Relaxed crystal structures

GeAs2O5 (Pbcn), relaxed in r2SCAN:
{"group": "Pbcn", "cell": {"a": 6.996, "b": 10.059, "c": 5.561}, "sites": [["Ge", "4c", 0, 0.0681, 0.25], ["As", "8d", 0.1172, 0.3468, 0.4961], ["O", "4c", 0, 0.43, 0.25], ["O", "8d", 0.1396, -0.0656, 0.4495], ["O", "8d", 0.1754, 0.1954, 0.3496]]}

HfAs2O5 (Pbcn), relaxed in r2SCAN:
{"group": "Pbcn", "cell": {"a": 6.99, "b": 10.557, "c": 6.176}, "sites": [["Hf", "4c", 0, 0.0674, 0.25], ["As", "8d", 0.1121, 0.3486, 0.4759], ["O", "4c", 0, 0.4279, 0.25], ["O", "8d", 0.1549, -0.0652, 0.4537], ["O", "8d", 0.178, 0.2068, 0.3444]]}

SiAs2O5 (Cmc21), relaxed in HSEsol:
{"group": "Cmc2_1", "cell": {"a": 19.582, "b": 5.664, "c": 4.783}, "sites": [["As", "8b", 0.1551, 0.188, 0], ["Si", "4a", 0, 0.3373, 0.0575], ["O", "4a", 0, 0.4206, 0.3791], ["O", "8b", 0.0657, 0.177, -0.0111], ["O", "8b", 0.1685, 0.0961, 0.3494]]}

Sb2SiO5 (P21), relaxed in r2SCAN:
{"group": "P2_1", "cell": {"a": 5.931, "b": 4.904, "c": 10.23, "beta": 101.38}, "sites": [["Sb", "2a", 0.3164, -0.0008, 0.327], ["Sb", "2a", 0.1001, 0, -0.3178], ["Si", "2a", 0.3452, 0.0529, 0.0025], ["O", "2a", 0.4321, 0.3667, 0.007], ["O", "2a", 0.2463, -0.0174, 0.1346], ["O", "2a", 0.1409, 0.0031, -0.1252], ["O", "2a", 0.2213, 0.3797, 0.3443], ["O", "2a", -0.0076, 0.3796, -0.3464]]}

SiAs2O5 (P21), relaxed in HSEsol:
{"group": "P2_1", "cell": {"a": 4.808, "b": 5.27, "c": 9.517, "beta": 94.22}, "sites": [["As", "2a", 0.3798, 0.05, 0.2713], ["As", "2a", 0.8782, 0.4422, 0.3475], ["Si", "2a", 0.1741, 0.071, -0.0263], ["O", "2a", -0.0232, 0.3126, -0.0121], ["O", "2a", 0.4348, 0.1007, 0.0912], ["O", "2a", 0.7349, 0.5684, 0.1863], ["O", "2a", 0.7177, 0.1374, 0.337], ["O", "2a", 0.2123, 0.3483, 0.3025]]}

Sb2SiO5 (P21), relaxed in HSEsol:
{"group": "P2_1", "cell": {"a": 5.002, "b": 5.256, "c": 10.049, "beta": 95.45}, "sites": [["Sb", "2a", 0.3986, 0.04, 0.2667], ["Sb", "2a", 0.9038, 0.4821, 0.3527], ["Si", "2a", 0.1704, 0.1107, -0.0267], ["O", "2a", -0.0148, 0.3546, -0.0061], ["O", "2a", 0.4314, 0.1256, 0.0811], ["O", "2a", 0.7564, 0.6145, 0.1798], ["O", "2a", 0.7622, 0.1391, 0.3288], ["O", "2a", 0.257, 0.3759, 0.312]]}

GeAs2O5 (P21), relaxed in r2SCAN:
{"group": "P2_1", "cell": {"a": 5.696, "b": 4.832, "c": 9.983, "beta": 101.71}, "sites": [["As", "2a", 0.2979, 0, 0.3219], ["As", "2a", 0.0781, -0.0003, -0.3173], ["Ge", "2a", 0.3273, 0.0814, 0.0013], ["O", "2a", 0.3912, 0.4351, 0.0015], ["O", "2a", 0.2099, -0.0173, 0.1415], ["O", "2a", 0.1046, -0.014, -0.1372], ["O", "2a", 0.216, 0.3472, 0.3527], ["O", "2a", -0.024, 0.3474, -0.3512]]}

Sb2SiO5 (Cmc21), relaxed in HSEsol:
{"group": "Cmc2_1", "cell": {"a": 13.309, "b": 11.159, "c": 4.819}, "sites": [["Sb", "8b", 0.2401, 0.1125, 0], ["Si", "4a", 0, 0.0797, -0.0927], ["O", "4a", 0, 0.0432, -0.4162], ["O", "8b", 0.0997, 0.157, -0.0271], ["O", "8b", 0.2342, 0.0551, 0.3829]]}

Sb2SiO5 (P21/c), relaxed in r2SCAN:
{"group": "P2_1/c", "cell": {"a": 10.984, "b": 4.256, "c": 13.471, "beta": 117.26}, "sites": [["Sb", "4e", 0.1872, 0.0894, 0.4796], ["Sb", "4e", 0.1889, 0.5891, 0.2878], ["Si", "4e", 0.4995, 0.2496, 0.176], ["O", "4e", 0.1844, 0.1149, 0.3307], ["O", "4e", 0.1846, 0.6151, 0.4335], ["O", "4e", 0.3848, 0.0829, 0.5655], ["O", "4e", 0.3863, 0.5822, 0.3496], ["O", "4e", 0.4235, 0.5005, 0.7217]]}

SiAs2O5 (Pbcm), relaxed in HSEsol:
{"group": "Pbcm", "cell": {"a": 5.69, "b": 4.78, "c": 18.886}, "sites": [["As", "8e", 0.1876, 0.0463, 0.0892], ["Si", "4d", 0.338, 0.1031, 0.25], ["O", "4d", 0.4209, 0.4248, 0.25], ["O", "8e", 0.1784, 0.0344, 0.1819], ["O", "8e", 0.0965, 0.3974, 0.0761]]}

SiAs2O5 (Cmc21), relaxed in r2SCAN:
{"group": "Cmc2_1", "cell": {"a": 9.912, "b": 10.764, "c": 4.793}, "sites": [["As", "8b", 0.3039, 0.1046, 0], ["Si", "4a", 0, 0.0815, -0.1052], ["O", "4a", 0, 0.0475, -0.4328], ["O", "8b", 0.135, 0.162, -0.0355], ["O", "8b", 0.2884, 0.0484, 0.3501]]}
